Relaxed point defects in InLiO2 (I41/amd)

Each is one defect in a periodic cell, named by the atoms that it adds and removes. Nearby atoms may have rearranged, and its site needn't be the most stable one. Unless it was free, the lattice is the bulk crystal's, which may come from another functional.

One O vacancy (In20Li20O39, charge +2), loosely relaxed in r2SCAN:
79
Lattice="-8.6503 4.3251 0 -4.3251 -8.6503 0 4.3251 0 9.3195" pbc="T T T"
Li -6.491 -6.508 0.035
Li -10.793 -2.202 0.042
Li -2.172 -2.126 0.002
Li -6.482 2.193 0.028
O -8.662 -2.174 0.145
O -4.308 -2.149 0.118
O -4.324 2.163 0.142
O -4.315 -6.583 0.265
O -8.661 2.251 0.261
O -8.575 -4.341 2.177
O -4.262 -4.284 2.155
O -8.715 -0.041 2.168
O -4.394 0.017 2.171
Li -2.163 -4.321 2.305
Li -6.517 -4.229 2.331
In -8.646 -2.179 2.328
In -4.318 -2.149 2.307
Li -6.454 -0.09 2.277
In -4.325 2.167 2.327
In -4.325 -6.357 2.359
Li -10.545 -4.327 2.449
O -6.485 -2.158 2.446
Li -2.427 0 2.432
In -8.652 2.035 2.364
O -6.441 -6.666 2.465
O -2.196 -6.653 2.466
O -2.121 -1.991 2.47
O -6.536 2.33 2.462
O -4.321 -6.585 4.463
O -8.647 -2.161 4.522
O -4.315 -2.157 4.478
O -0.012 -2.07 4.471
O -4.326 2.157 4.512
In -6.467 -2.156 4.632
In -2.168 -6.5 4.66
O -6.436 -4.343 4.748
Li -4.315 -4.263 4.703
In -2.17 -2.146 4.682
Li -8.649 -0.045 4.708
Li -4.343 -0.008 4.687
In -2.154 2.141 4.66
In -6.501 2.172 4.659
Li -8.631 -4.329 4.775
O -2.161 -4.322 4.767
O -6.515 0.017 4.777
O -2.183 -0.001 4.828
O 2.158 -0.003 4.794
Li -0.015 -0.005 4.967
Li -8.639 -2.145 6.738
O -2.158 -6.492 6.83
O -6.48 -2.169 6.806
Li -4.325 2.139 6.762
O -6.491 2.167 6.843
O -2.166 2.175 6.839
In -6.44 -4.321 6.943
O -2.159 -2.167 6.866
O -8.637 -4.324 6.995
In -2.154 -4.334 6.982
Li -4.323 -2.164 7.024
In -6.491 -0.004 6.977
In -2.185 0.008 7.007
In 2.142 0.003 6.961
Li -4.324 -6.479 7.087
O 0.004 -4.358 7.116
O -4.306 -4.331 7.128
Li -0.005 -2.168 7.112
O -4.339 0.033 7.132
O -0.011 0.011 7.117
In -8.641 -4.325 9.125
O -2.135 -4.357 9.18
O -6.514 -4.324 9.158
O -6.492 -0.009 9.175
O -2.188 0.029 9.195
O 2.198 0.006 9.16
In -4.309 -4.327 9.308
In 0.009 -4.339 9.289
Li -2.169 -2.169 9.314
In -4.343 0.001 9.299
In -0.011 0.012 9.302

One O vacancy (In20Li20O39, charge +1, atomic moments summing to 0.6 μB), loosely relaxed in r2SCAN:
79
Lattice="-8.6503 4.3251 0 -4.3251 -8.6503 0 4.3251 0 9.3195" pbc="T T T"
Li -6.49 -6.5 0.013
Li -10.799 -2.184 0.012
Li -6.482 2.188 0.014
O -8.65 -2.159 0.146
O -4.322 -2.16 0.122
O -4.324 2.161 0.133
O -4.324 -6.51 0.164
O -8.65 2.182 0.163
O -8.592 -4.331 2.184
O -4.303 -4.339 2.179
O -8.672 0.011 2.183
O -4.381 0.006 2.173
In -4.321 -6.492 2.312
Li -6.504 -4.287 2.336
Li -2.162 -4.324 2.305
In -8.638 -2.157 2.331
In -4.331 -2.172 2.312
Li -6.47 -0.038 2.287
In -8.655 2.164 2.315
In -4.323 2.166 2.325
Li -2.393 -0.004 2.432
O -6.473 -6.607 2.463
O -2.163 -6.589 2.465
Li -10.573 -4.324 2.48
O -6.486 -2.161 2.461
O -2.156 -2.056 2.461
O -6.502 2.279 2.463
O -4.319 -6.577 4.462
O -8.646 -2.156 4.524
O -4.322 -2.168 4.489
O -0.007 -2.077 4.467
O -4.326 2.161 4.521
Li -4.32 -4.287 4.639
In -6.476 -2.16 4.648
In -2.166 -6.491 4.656
In -2.165 -2.155 4.661
Li -8.647 -0.021 4.661
Li -4.341 -0.003 4.696
In -2.15 2.148 4.653
In -6.501 2.166 4.658
Li -8.634 -4.333 4.764
O -6.461 -4.339 4.776
O -2.16 -4.323 4.773
O -6.505 0.012 4.79
O -2.19 -0.004 4.805
O 2.189 -0.001 4.791
Li -0.009 -0.004 4.941
O -2.171 -6.488 6.832
O -6.479 -2.162 6.825
O -2.156 -2.162 6.849
O -6.5 2.166 6.844
O -2.15 2.166 6.835
Li -8.643 -2.153 6.859
Li -4.324 2.155 6.869
In -6.462 -4.323 6.969
In -2.161 -4.328 6.977
Li -4.329 -2.163 7.005
In -6.496 -0.001 6.985
In -2.18 0.005 6.992
In 2.167 0.004 6.975
Li -4.322 -6.477 7.074
O -8.639 -4.325 7.09
O -4.313 -4.326 7.13
O -0.003 -4.333 7.12
Li -0.002 -2.172 7.088
O -4.335 0.01 7.122
O -0.004 0.001 7.096
O -6.486 -4.323 9.154
O -2.152 -4.332 9.171
O -6.492 -0.002 9.179
O -2.171 0.007 9.178
O 2.169 -0.003 9.156
In -8.639 -4.326 9.272
In -4.314 -4.321 9.316
In 0 -4.332 9.304
Li -2.17 -2.168 9.297
Li 2.157 -2.147 9.297
In -4.335 0 9.307
In -0.005 0.004 9.301

One In vacancy (In19Li20O40, charge -3), relaxed in r2SCAN:
79
Lattice="-8.6503 4.3251 0 -4.3251 -8.6503 0 4.3251 0 9.3195" pbc="T T T"
Li -6.332 -6.666 0.009
In -4.319 -4.292 0.017
Li -1.981 -2.013 0.016
In -8.66 -0.033 0.016
In -4.358 0.003 0.001
O -4.343 -6.393 0.08
O -8.581 -2.159 0.15
O -8.631 2.068 0.074
O -4.323 2.159 0.13
O -4.395 -2.167 0.172
Li -10.963 -4.319 1.965
Li -2.011 0.005 1.993
In -4.326 -6.563 2.218
O -8.57 -4.328 2.159
O -4.331 -4.329 2.225
O -8.644 0.004 2.227
O -4.396 0.001 2.205
In -8.64 2.242 2.206
Li -2.169 -4.337 2.323
In -8.654 -2.185 2.317
In -4.333 -2.156 2.342
In -4.324 2.172 2.302
O -2.164 -6.494 2.444
Li -6.476 -4.346 2.369
O -2.165 -2.167 2.436
Li -6.503 0.019 2.366
O -6.483 -6.484 2.452
O -6.488 -2.168 2.519
O 0.001 -0.001 2.483
O -6.487 2.175 2.452
O -4.325 -6.448 4.486
O -4.318 -2.153 4.528
O 0.008 -2.218 4.473
O -8.665 -2.138 4.472
Li -8.652 0.014 4.539
Li 0.036 0.017 4.47
O -4.324 2.149 4.465
In -2.137 -2.146 4.622
In -6.48 -6.484 4.659
In -2.173 -6.525 4.657
Li -4.342 -4.367 4.66
In -6.51 -2.18 4.698
Li -4.323 0.025 4.66
In -6.49 2.199 4.659
O -6.453 -4.329 4.834
O -2.161 -4.335 4.773
O -6.476 0.004 4.806
O -2.189 0.01 4.842
Li -8.665 -4.342 4.891
O 2.134 0 4.901
O -2.148 -2.167 6.804
O -2.177 -6.481 6.869
O -8.645 -4.321 6.858
O -6.491 -2.161 6.877
O -6.485 2.161 6.865
O -2.149 2.16 6.871
Li -4.316 -6.501 7.018
In -2.143 -4.328 6.96
Li -4.332 -2.179 6.957
Li 0.024 -2.138 6.968
In -6.49 0.009 7.003
In -2.163 0 6.998
In -6.559 -4.332 7.105
O -4.325 -4.315 7.085
O 0.008 -4.261 7.13
O -4.329 -0.067 7.123
O 0.005 -0.011 7.134
In 2.238 0.001 7.126
Li -0.003 -6.635 7.337
Li -4.323 2.305 7.325
O -2.16 -4.256 9.137
O -6.388 -4.311 9.238
O -2.164 -0.068 9.167
O -6.487 0.001 9.184
In -4.283 -4.335 9.285
Li -6.67 -2.318 9.304
Li -2.158 -2.168 9.304
O 2.074 -0.017 9.259
Li -2.314 2.342 9.312

One In vacancy (In19Li20O40, charge -2, atomic moments summing to 0.9 μB), relaxed in r2SCAN:
79
Lattice="-8.6503 4.3251 0 -4.3251 -8.6503 0 4.3251 0 9.3195" pbc="T T T"
Li -6.349 -6.634 0.01
In -4.318 -4.284 0.015
Li -1.998 -2.02 0.022
In -8.66 -0.041 0.014
In -4.361 0.006 0.003
O -4.339 -6.389 0.077
O -8.593 -2.164 0.148
O -8.636 2.063 0.07
O -4.324 2.16 0.127
O -4.38 -2.162 0.17
Li -10.959 -4.321 1.993
Li -2.016 0.008 2.023
O -8.574 -4.327 2.142
In -4.325 -6.559 2.231
O -4.33 -4.328 2.208
O -8.645 0.004 2.212
O -4.393 0.002 2.19
In -8.64 2.239 2.218
Li -2.169 -4.338 2.329
In -8.655 -2.185 2.325
In -4.324 2.173 2.308
O -6.483 -6.482 2.446
O -2.165 -6.496 2.44
Li -6.476 -4.342 2.376
In -4.331 -2.155 2.352
O -2.164 -2.164 2.432
Li -6.501 0.016 2.377
O -6.487 2.175 2.447
O -6.487 -2.169 2.512
O 0 0 2.468
O -4.326 -6.448 4.486
O -4.318 -2.155 4.531
O 0.008 -2.218 4.472
O -8.665 -2.14 4.475
Li -8.652 0.013 4.531
Li 0.031 0.015 4.464
O -4.323 2.151 4.466
Li -4.34 -4.364 4.647
In -2.136 -2.148 4.622
In -6.481 -6.486 4.658
In -2.173 -6.523 4.656
In -6.509 -2.178 4.696
Li -4.322 0.024 4.661
In -6.489 2.197 4.658
O -6.451 -4.329 4.834
O -2.165 -4.334 4.771
O -6.474 0.003 4.801
O -2.184 0.009 4.838
Li -8.663 -4.341 4.889
O 2.132 0 4.898
O -2.147 -2.167 6.81
O -2.177 -6.48 6.874
O -8.645 -4.323 6.87
In -2.137 -4.328 6.949
O -6.493 -2.163 6.882
Li -4.332 -2.175 6.947
O -6.484 2.162 6.87
O -2.147 2.158 6.876
Li -4.316 -6.499 7.018
Li 0.024 -2.144 6.965
In -6.49 0.009 6.989
In -2.168 0 6.987
In -6.558 -4.335 7.088
O -4.326 -4.317 7.109
O 0.01 -4.259 7.145
O -4.331 -0.068 7.135
In 2.237 0.001 7.11
O 0.007 -0.009 7.155
Li -0.003 -6.629 7.317
Li -4.328 2.3 7.306
O -2.158 -4.261 9.142
O -6.39 -4.322 9.242
O -2.165 -0.066 9.17
O -6.488 -0.002 9.19
In -4.28 -4.336 9.285
Li -6.656 -2.309 9.305
Li -2.159 -2.168 9.306
O 2.076 -0.007 9.264
Li -2.297 2.313 9.313

One interstitial O atom (In20Li20O41, charge -2), loosely relaxed in r2SCAN:
81
Lattice="-8.6503 4.3251 0 -4.3251 -8.6503 0 4.3251 0 9.3195" pbc="T T T"
In -8.618 -4.345 0.005
In -4.405 0.025 -0.001
In -4.061 -4.33 0.064
In -8.984 0.04 0.101
O -8.645 2.211 0.117
Li -6.591 2.164 0.102
O -4.446 -6.5 0.206
O -8.549 -2.187 0.174
Li -6.492 -2.197 0.182
O -4.326 2.167 0.16
Li -10.82 -2.382 0.286
O -2.405 -3.295 1.065
Li -6.426 -4.321 2.147
Li -6.516 -0.001 2.149
O 0.162 0.034 2.132
Li -2.242 0.149 2.098
O -8.69 -4.341 2.195
In -4.016 -2.227 2.172
O -4.392 0 2.168
O -4.485 -4.398 2.332
In -8.618 -2.18 2.322
In -0.13 -2.115 2.329
O -8.653 0.01 2.277
In -4.374 2.163 2.338
In -4.373 -6.515 2.372
Li -10.849 -4.372 2.414
O -6.459 -2.193 2.351
O -6.538 -6.582 2.507
O -2.158 -6.475 2.454
Li -2.141 -4.459 2.498
O -6.542 2.198 2.459
O -2.075 -1.523 2.822
Li -4.359 -4.297 4.438
O -4.287 -2.2 4.364
Li -4.313 -0.055 4.407
O -8.649 -2.184 4.479
In -6.416 -2.218 4.462
Li -8.647 0.035 4.472
O -4.372 2.161 4.511
O -4.325 -6.534 4.56
O 0.008 -2.171 4.56
In -2.158 -6.479 4.662
Li -8.624 -4.332 4.651
O -6.478 -0.006 4.701
In -2.199 2.139 4.695
In -6.523 2.158 4.664
O -6.515 -4.389 4.753
O -2.141 -4.307 4.772
In -2.171 -2.095 4.809
O 2.16 0.001 4.823
Li -0.073 -0.004 4.856
O -2.207 0.059 5.049
O -6.464 -2.243 6.549
O -2.152 -6.479 6.838
In -6.496 -0.09 6.819
In -6.467 -4.307 6.947
O -2.223 -2.155 6.931
Li -8.593 -2.15 6.916
O -6.498 2.148 6.916
O -2.177 2.215 6.894
Li -4.362 -6.462 6.955
In -2.129 -4.316 7.043
In 2.144 0.012 7.002
O -8.667 -4.296 7.128
O -0.024 0.049 7.139
Li -4.341 2.134 7.081
O -4.295 -4.334 7.163
O 0.001 -4.305 7.155
Li -0.05 -2.2 7.23
In -2.254 0.042 7.159
O -4.374 0.073 7.226
Li -4.368 -2.139 7.26
O -6.477 -0.8 8.752
O -6.467 -4.286 9.137
Li 2.209 -1.989 9.119
O -2.119 -4.385 9.236
O 2.132 0.006 9.203
Li -2.11 -6.425 9.311
In -8.632 -4.291 9.299
O -0.213 -2.102 9.316
O -2.262 0.106 9.288

One interstitial O atom (In20Li20O41, charge -1, atomic moments summing to 0.9 μB), relaxed in r2SCAN:
81
Lattice="-8.6503 4.3251 0 -4.3251 -8.6503 0 4.3251 0 9.3195" pbc="T T T"
Li -6.459 -6.447 0.004
In -8.627 -4.339 0.004
In -4.201 -4.326 0.047
In -4.381 0.022 0.003
Li -6.505 -2.166 0.115
O -4.492 -2.13 0.054
In -8.83 0.029 0.075
O -8.599 2.207 0.105
Li -6.547 2.166 0.051
O -4.422 -6.497 0.199
Li -10.814 -2.323 0.232
O -8.58 -2.176 0.167
O -4.338 2.166 0.158
O -2.255 -3.353 1.028
O -8.66 -4.334 2.192
Li -6.469 -4.33 2.221
In -4.206 -2.201 2.239
Li -6.509 0 2.231
O -4.386 0.002 2.183
O 0.074 0.018 2.157
Li -2.201 0.086 2.196
O -4.47 -4.363 2.28
In -8.627 -2.181 2.33
In -0.079 -2.14 2.315
O -8.6 -0.003 2.275
In -4.364 2.166 2.339
In -4.366 -6.505 2.364
Li -10.856 -4.36 2.381
O -6.465 -2.183 2.402
O -6.53 -6.565 2.5
O -2.165 -6.483 2.459
Li -2.116 -4.446 2.539
O -6.527 2.206 2.468
O -2.146 -1.756 2.69
O -4.319 -2.181 4.431
O -4.331 -6.508 4.546
Li -4.362 -4.304 4.496
O -8.654 -2.18 4.5
In -6.455 -2.2 4.547
O -0.005 -2.161 4.527
Li -8.638 0.029 4.503
Li -4.331 -0.029 4.471
O -4.365 2.163 4.517
In -2.165 -6.488 4.661
Li -8.639 -4.337 4.669
O -6.49 0.001 4.726
In -2.196 2.149 4.684
In -6.521 2.166 4.667
O -6.511 -4.365 4.775
O -2.155 -4.313 4.757
In -2.176 -2.117 4.761
Li -0.052 -0.006 4.802
O 2.15 0.001 4.82
O -2.19 0.036 4.948
O -6.48 -2.21 6.662
O -2.161 -6.479 6.834
Li -8.619 -2.153 6.914
O -2.207 -2.157 6.904
In -6.5 -0.053 6.859
O -6.498 2.153 6.911
O -2.173 2.197 6.876
Li -4.355 -6.462 6.951
In -6.477 -4.311 6.967
In -2.147 -4.319 7.011
In 2.146 0.016 6.996
O -8.665 -4.303 7.128
O -0.011 -4.302 7.149
In -2.226 0.029 7.091
O -0.023 0.024 7.138
Li -4.323 2.146 7.069
O -4.308 -4.331 7.155
Li -0.05 -2.187 7.187
Li -4.351 -2.147 7.173
O -4.358 0.039 7.201
O -6.504 -0.603 8.867
Li 2.225 -1.991 9.096
O -2.134 -4.376 9.209
O -6.472 -4.277 9.158
O 2.136 0.002 9.189
O -2.233 0.064 9.247
In -8.638 -4.295 9.307

One interstitial Li atom (In20Li21O40, charge +1), loosely relaxed in r2SCAN:
81
Lattice="-8.6503 4.3251 0 -4.3251 -8.6503 0 4.3251 0 9.3195" pbc="T T T"
In -8.686 -4.332 0.004
In -4.31 -0.045 0.011
In -0.015 -0.003 0.01
O -4.344 -6.486 0.131
O -8.671 -2.172 0.139
Li -6.475 2.156 0.063
O -4.333 2.15 0.129
O -4.056 -2.206 0.222
O -8.8 2.145 0.176
Li -2.437 -3.241 1.165
O -4.065 -4.283 2.108
O -8.67 -4.335 2.191
O -8.794 0.007 2.164
O -4.332 0 2.192
O -0.011 0.01 2.204
In -4.314 -6.449 2.314
Li -6.604 -4.326 2.317
In -8.682 -2.161 2.327
Li -6.496 0.012 2.327
In -4.326 2.154 2.322
Li -10.829 -4.303 2.364
In -0.016 -2.154 2.363
In -4.377 -2.145 2.401
Li -2.164 -0.012 2.394
O -6.509 2.133 2.448
O -2.165 -6.525 2.539
O -6.482 -6.431 2.463
O -6.51 -2.19 2.471
O -2.173 -2.098 2.581
Li -2.118 -4.539 2.869
O -4.333 -6.461 4.499
O -8.672 -2.161 4.529
O -4.329 2.156 4.522
Li -8.651 -4.337 4.62
O -4.355 -2.174 4.575
O 0 -2.172 4.565
Li -0.025 0.015 4.583
In -6.486 2.154 4.636
In -6.477 -6.485 4.651
In -2.188 -6.527 4.701
In -6.526 -2.179 4.672
In -2.179 -2.145 4.711
Li -4.317 0.004 4.716
O -6.503 -4.328 4.806
Li -4.363 -4.343 4.842
O -2.177 -4.33 4.809
Li -0.001 -4.337 4.822
O -6.505 -0.008 4.78
O -2.161 0.009 4.807
O 2.145 -0.02 4.784
Li -0.01 -2.144 6.807
O -6.48 2.164 6.834
Li -4.303 2.167 6.835
O -2.172 2.157 6.843
O -2.18 -6.474 6.866
O -6.517 -2.179 6.859
O -2.17 -2.163 6.879
In -6.484 -0.017 6.944
In 2.15 0.031 6.948
In -6.521 -4.342 6.998
In -2.195 -4.324 6.995
Li -8.655 -2.188 6.974
Li -4.357 -2.161 6.953
In -2.155 0.012 7
Li -4.357 -6.495 7.102
O -8.67 -4.34 7.128
O -4.347 -4.33 7.121
O -0.023 -4.31 7.066
O -4.318 0.003 7.1
O -0.007 -0.029 7.15
Li 2.23 -1.947 8.784
O -6.497 -0.067 9.072
O 2.165 0.034 9.118
O -6.513 -4.362 9.179
O -2.177 -4.278 9.185
Li -6.508 -2.147 9.207
O -2.166 -0.04 9.203
Li -2.18 -6.531 9.291
In -0.044 -4.346 9.25
Li -2.293 -2.172 9.264
In -4.336 -0.011 9.291

One interstitial In atom (In21Li20O40, charge +3), loosely relaxed in r2SCAN:
81
Lattice="-8.6503 4.3251 0 -4.3251 -8.6503 0 4.3251 0 9.3195" pbc="T T T"
In -8.705 -4.333 0.007
In -4.289 -0.031 0.004
In -0.034 -0.027 0.014
Li -6.334 2.149 0.037
O -4.374 -6.502 0.144
O -4.317 2.157 0.129
O -8.649 -2.178 0.163
O -3.942 -2.244 0.226
O -9.052 2.071 0.231
In -2.18 -3.245 1.166
O -3.955 -4.239 2.101
O -9.064 0.077 2.105
O -8.683 -4.325 2.205
O -4.348 0.011 2.162
O 0.022 0.009 2.186
In -4.314 -6.466 2.317
Li -6.662 -4.321 2.301
In -8.712 -2.138 2.324
In -4.297 2.164 2.324
Li -10.812 -4.26 2.388
Li -6.363 0.036 2.415
O -6.479 2.082 2.444
O -6.462 -6.427 2.467
O -6.546 -2.146 2.466
In -4.449 -2.089 2.461
In 0.088 -2.089 2.458
Li -2.146 0.071 2.486
O -2.186 -6.551 2.567
O -2.178 -1.883 2.669
Li -2.189 -4.724 3.053
O -4.323 -6.443 4.498
Li -8.646 -4.353 4.523
O -8.696 -2.107 4.497
O -4.313 2.148 4.518
O -4.365 -2.177 4.601
O 0.005 -2.192 4.6
In -6.465 -6.47 4.659
In -2.188 -6.546 4.741
In -6.562 -2.19 4.678
O -6.495 -0.019 4.731
Li -0.025 0.031 4.653
In -6.456 2.141 4.65
O -6.523 -4.325 4.792
O -2.206 -4.317 4.843
In -2.185 -2.144 4.775
Li -4.294 0.019 4.786
O -2.135 0.018 4.806
O 2.147 -0.032 4.757
Li -4.371 -4.342 4.884
Li -0.032 -4.344 4.871
O -6.545 -2.188 6.85
Li 0.012 -2.152 6.777
O -6.482 2.149 6.808
Li -4.304 2.173 6.764
O -2.171 -6.463 6.889
Li -4.385 -2.189 6.875
O -2.182 -2.149 6.929
In -6.495 -0.024 6.879
In 2.163 0.052 6.906
O -2.151 2.157 6.854
In -6.537 -4.351 6.989
In -2.222 -4.312 6.999
Li -8.657 -2.198 7.006
In -2.116 0.025 6.976
Li -4.357 -6.467 7.114
O -4.364 -4.317 7.132
O -0.034 -4.302 7.053
O -4.313 0.015 7.052
O -8.679 -4.383 7.154
O 0.018 -0.056 7.151
Li 2.174 -1.769 8.597
O -6.5 -0.286 8.983
Li -6.535 -2.241 9.149
O 2.16 0.058 9.084
O -6.539 -4.392 9.181
In -0.118 -4.404 9.196
O -2.2 -4.252 9.205
Li -2.316 -2.206 9.2
In -4.23 -0.077 9.19
O -2.132 -0.012 9.19
Li -2.196 -6.56 9.276

One interstitial In atom (In21Li20O40, charge +1), loosely relaxed in r2SCAN:
81
Lattice="-8.6503 4.3251 0 -4.3251 -8.6503 0 4.3251 0 9.3195" pbc="T T T"
In -8.707 -4.337 0.005
In -4.288 -0.041 0.008
In -0.031 -0.038 0.019
O -4.375 -6.517 0.112
O -8.653 -2.19 0.135
Li -6.341 2.148 0.056
O -4.316 2.154 0.105
O -3.941 -2.247 0.199
O -9.049 2.078 0.211
In -2.178 -3.246 1.164
O -3.959 -4.245 2.12
O -9.061 0.082 2.132
O -8.683 -4.322 2.227
O -4.349 0.022 2.188
O 0.023 0.023 2.212
In -4.317 -6.457 2.309
Li -6.655 -4.315 2.278
In -8.713 -2.126 2.319
In -4.295 2.168 2.325
Li -10.812 -4.255 2.417
O -6.553 -2.145 2.448
Li -6.369 0.038 2.382
O -6.473 2.093 2.424
O -6.465 -6.428 2.46
In -4.449 -2.088 2.476
In 0.088 -2.085 2.469
Li -2.144 0.084 2.494
O -2.186 -6.555 2.565
O -2.177 -1.86 2.678
Li -2.2 -4.729 3.048
O -4.322 -6.444 4.519
Li -8.644 -4.351 4.517
O -8.698 -2.119 4.523
O -4.311 2.158 4.545
O -4.366 -2.171 4.639
O 0.005 -2.181 4.632
In -6.456 2.14 4.645
In -6.463 -6.469 4.662
In -6.563 -2.19 4.673
O -6.504 -0.018 4.713
Li -0.027 0.035 4.661
O 2.148 -0.032 4.733
In -2.189 -6.543 4.752
O -6.517 -4.327 4.775
O -2.204 -4.322 4.838
In -2.184 -2.141 4.786
Li -4.291 0.017 4.794
O -2.133 0.026 4.802
Li -4.37 -4.34 4.888
Li -0.037 -4.345 4.87
Li 0.014 -2.152 6.778
O -6.479 2.155 6.812
Li -4.304 2.169 6.76
O -2.172 -6.463 6.917
O -6.546 -2.197 6.856
Li -4.389 -2.187 6.867
In -6.496 -0.026 6.871
In 2.164 0.048 6.896
O -2.158 2.159 6.873
In -6.538 -4.354 6.985
In -2.222 -4.31 7.004
O -0.035 -4.313 7.024
Li -8.652 -2.202 7.015
O -2.175 -2.149 6.95
O -4.313 0.009 7.015
In -2.115 0.025 6.981
Li -4.359 -6.47 7.128
O -8.679 -4.379 7.132
O -4.365 -4.328 7.104
O 0.021 -0.045 7.123
Li 2.176 -1.765 8.601
O -6.501 -0.308 8.976
Li -6.534 -2.252 9.136
O 2.16 0.06 9.086
Li -2.195 -6.565 9.238
O -6.536 -4.394 9.187
In -0.114 -4.406 9.187
O -2.205 -4.259 9.226
Li -2.311 -2.21 9.224
In -4.233 -0.077 9.178
O -2.127 -0.014 9.209

One interstitial In atom (In21Li20O40, charge +2, atomic moments summing to 0.8 μB), loosely relaxed in r2SCAN:
81
Lattice="-8.6503 4.3251 0 -4.3251 -8.6503 0 4.3251 0 9.3195" pbc="T T T"
In -8.707 -4.335 0.008
In -4.286 -0.038 0.005
In -0.033 -0.033 0.018
O -4.374 -6.509 0.127
Li -6.339 2.149 0.052
O -4.317 2.155 0.116
O -8.653 -2.184 0.151
O -3.941 -2.247 0.214
O -9.049 2.074 0.222
In -2.176 -3.242 1.17
O -3.956 -4.242 2.109
O -9.061 0.078 2.116
O -8.685 -4.324 2.216
O -4.349 0.016 2.174
O 0.022 0.016 2.199
In -4.317 -6.462 2.312
Li -6.66 -4.316 2.281
In -8.713 -2.132 2.322
In -4.295 2.167 2.323
Li -10.811 -4.257 2.413
Li -6.367 0.036 2.39
O -6.476 2.088 2.432
O -6.463 -6.427 2.466
O -6.548 -2.148 2.454
In -4.447 -2.089 2.469
In 0.086 -2.087 2.462
Li -2.145 0.078 2.494
O -2.187 -6.552 2.568
O -2.178 -1.87 2.675
Li -2.201 -4.725 3.053
O -4.322 -6.442 4.508
Li -8.645 -4.35 4.516
O -8.697 -2.116 4.51
O -4.312 2.154 4.531
O -4.365 -2.174 4.621
O 0.006 -2.186 4.616
In -6.454 2.139 4.646
In -6.464 -6.467 4.66
In -6.563 -2.191 4.673
O -6.502 -0.02 4.72
Li -0.026 0.033 4.659
O 2.147 -0.032 4.743
In -2.189 -6.544 4.75
O -6.519 -4.325 4.785
O -2.202 -4.32 4.844
In -2.184 -2.142 4.78
Li -4.291 0.016 4.794
O -2.133 0.023 4.804
Li -4.373 -4.342 4.893
Li -0.035 -4.345 4.875
Li 0.012 -2.152 6.774
O -6.479 2.152 6.809
Li -4.302 2.172 6.755
O -2.172 -6.463 6.907
O -6.545 -2.192 6.852
Li -4.389 -2.187 6.864
O -2.177 -2.149 6.938
In -6.495 -0.024 6.872
In 2.165 0.049 6.9
O -2.157 2.157 6.862
In -6.539 -4.353 6.986
In -2.221 -4.31 7.006
O -0.034 -4.308 7.038
Li -8.653 -2.201 7.012
O -4.313 0.01 7.031
In -2.116 0.025 6.98
Li -4.358 -6.468 7.129
O -8.679 -4.379 7.143
O -4.365 -4.323 7.118
O 0.02 -0.049 7.137
Li 2.177 -1.768 8.598
O -6.5 -0.296 8.979
Li -6.533 -2.246 9.141
O 2.16 0.059 9.083
Li -2.194 -6.562 9.242
O -6.538 -4.393 9.182
In -0.12 -4.405 9.19
O -2.204 -4.256 9.218
Li -2.314 -2.207 9.221
In -4.229 -0.077 9.181
O -2.128 -0.014 9.201

O in place of one Li atom (In20Li19O41, charge +1), loosely relaxed in r2SCAN:
80
Lattice="-8.6503 4.3251 0 -4.3251 -8.6503 0 4.3251 0 9.3195" pbc="T T T"
In -8.653 -4.323 0.004
In -4.325 -4.34 0.003
In -8.669 -0.009 0.006
Li -6.481 2.178 0.019
O -4.325 -6.476 0.114
O -4.331 -2.173 0.122
In -4.325 0.013 0.08
O -8.648 2.147 0.074
O -8.667 -2.161 0.168
Li -6.515 -2.172 0.161
O -4.347 2.171 0.182
O 0.02 -0.009 2.022
Li -2.117 0.009 2.124
O -8.643 -4.332 2.189
O -4.327 -4.322 2.19
In -0.027 -2.125 2.242
O -8.69 0.038 2.215
O -4.346 -0.006 2.237
In -4.327 -6.523 2.313
Li -2.163 -4.362 2.312
Li -10.846 -4.318 2.329
Li -6.509 -4.323 2.285
In -8.682 -2.165 2.349
In -4.339 -2.174 2.289
Li -6.563 0.02 2.274
In -4.326 2.178 2.349
O -6.483 -6.541 2.479
O -2.176 -6.513 2.481
O -6.51 -2.15 2.455
O -2.167 -2.155 2.526
O -6.529 2.17 2.538
Li -4.593 -0.01 4.419
O -4.33 -6.298 4.478
O -8.673 -2.164 4.533
O -4.377 -2.059 4.486
O -4.261 1.969 4.524
In -6.448 -6.46 4.638
Li -4.4 -4.368 4.603
In -6.527 -2.159 4.645
O -0.103 -1.788 4.553
In -2.229 -6.559 4.666
In -2.299 -2.293 4.663
O -0.313 -0.329 4.662
In -6.427 2.205 4.688
O -2.068 -4.359 4.821
O -10.599 -4.35 4.847
O -6.515 -4.309 4.799
Li -8.632 -4.23 4.799
Li -8.684 -0.233 4.766
O -1.771 -0.117 4.776
O -6.62 0.05 4.792
O -6.487 -2.157 6.822
O -2.18 -2.159 6.798
O -2.144 2.11 6.788
O -2.2 -6.504 6.857
O -6.517 2.155 6.856
Li -4.324 -6.525 6.994
Li -0.01 -6.502 6.998
In -6.467 -4.335 6.976
In -2.165 -4.343 7.018
Li -4.344 -2.152 7.023
In -6.49 -0.007 6.982
In 2.12 -0.007 7.001
Li -4.288 2.119 6.977
O -8.642 -4.334 7.087
O -4.318 -4.307 7.127
O -0.012 -4.324 7.131
O -4.299 -0.024 7.123
In -2.138 -0.028 7.088
Li -0.018 -2.15 7.204
O -0.016 -0.007 7.295
O -6.473 -4.345 9.136
In -8.637 -4.317 9.231
O -2.169 -4.32 9.199
Li 2.168 -2.165 9.19
O -6.491 0.001 9.162
O 2.168 -0.014 9.203
Li -2.159 -6.491 9.299
Li -6.494 -2.171 9.309
O -2.182 -0.009 9.266
